Relaxed point defects in Zr3Ge (I-4)

Each is one defect in a periodic cell, named by the atoms that it adds and removes. Nearby atoms may have rearranged, and its site needn't be the most stable one. Unless it was free, the lattice is the bulk crystal's, which may come from another functional.

One Zr vacancy (Ge12Zr35, net moment 0.8 μB), relaxed in r2SCAN:
47
Lattice="0 11.1301 0 5.5651 -5.5651 8.1996 22.2602 0 16.3993" pbc="T T T"
Ge 3.287 0.487 2.595
Zr 4.702 4.406 3.988
Zr 3.166 7.597 4.071
Zr 3.995 0.352 5.323
Zr 7.09 10.82 5.356
Ge 5.107 -2.268 5.616
Ge 5.985 2.314 5.597
Zr 8.736 2.01 6.807
Zr 7.574 7.949 6.855
Zr 6.753 4.668 6.963
Ge 7.846 -0.467 8.052
Zr 9.596 5.892 8.097
Zr 5.899 1.556 8.293
Ge 10.664 3.285 8.353
Zr 9.13 -2.424 9.61
Zr 9.925 0.892 9.638
Zr 7.961 3.587 9.568
Zr 12.351 10.238 9.623
Ge 13.413 5.083 10.766
Zr 10.794 4.036 11.031
Zr 11.489 7.103 11.025
Zr 12.053 1.208 12.207
Zr 13.533 -2.004 12.291
Zr 14.674 3.147 12.314
Zr 15.406 6.446 12.393
Ge 14.439 0.411 13.522
Zr 16.488 -1.604 13.731
Zr 17.019 1.536 13.755
Zr 15.787 4.373 14.943
Zr 19.081 3.603 14.988
Zr 20.224 8.745 15.01
Zr 17.526 6.712 15.084
Ge 19.986 6.037 16.224
Zr 18.248 -0.325 16.272
Ge 17.153 2.297 16.539
Zr 21.918 4.024 16.511
Zr 21.357 -1.201 17.661
Zr 18.714 -3.159 17.758
Zr 23.153 1.212 17.761
Zr 19.847 2.003 17.75
Zr 23.803 5.219 19.05
Zr 20.74 5.895 19.023
Ge 22.716 -3.277 19.279
Ge 21.79 3.266 19.27
Zr 23.427 -0.922 20.598
Ge 24.599 5.166 21.72
Zr 26.664 -4.631 23.368

One Ge vacancy (Ge11Zr36, net moment 1.7 μB), relaxed in r2SCAN:
47
Lattice="0 11.1301 0 5.5651 -5.5651 8.1996 22.2602 0 16.3993" pbc="T T T"
Zr 0.942 1.209 1.3
Zr 4.663 4.341 3.964
Zr 3.161 7.587 4.095
Zr 4.019 0.319 5.317
Zr 7.09 10.81 5.352
Ge 5.114 -2.303 5.63
Ge 6.023 2.301 5.632
Zr 8.733 2.016 6.829
Zr 7.566 7.96 6.867
Zr 6.778 4.649 6.991
Ge 7.841 -0.445 8.037
Zr 9.576 5.902 8.103
Zr 5.902 1.563 8.324
Ge 10.678 3.279 8.354
Zr 9.166 -2.351 9.553
Zr 7.98 3.587 9.604
Zr 9.912 0.913 9.66
Zr 12.331 10.241 9.652
Ge 13.428 5.101 10.778
Zr 10.797 4.053 11.049
Zr 11.452 7.079 11.044
Zr 12.029 1.211 12.187
Zr 13.524 -2.014 12.293
Zr 14.675 3.153 12.308
Zr 15.496 6.458 12.382
Ge 14.39 0.439 13.513
Zr 16.384 -1.541 13.778
Zr 17.003 1.533 13.792
Zr 15.773 4.36 14.916
Zr 17.62 6.786 14.883
Zr 19.1 3.558 15.017
Zr 20.254 8.737 15.017
Ge 19.982 6.036 16.221
Zr 18.238 -0.324 16.291
Zr 21.923 4.022 16.515
Ge 17.155 2.29 16.559
Zr 21.364 -1.179 17.683
Zr 18.694 -3.157 17.764
Zr 19.852 2.005 17.766
Zr 23.803 5.226 19.023
Zr 20.711 5.884 19.014
Ge 22.705 -3.293 19.296
Ge 21.798 3.277 19.289
Zr 24.271 2.373 20.442
Zr 23.402 -0.974 20.659
Ge 24.559 5.114 21.703
Zr 26.634 -4.651 23.376
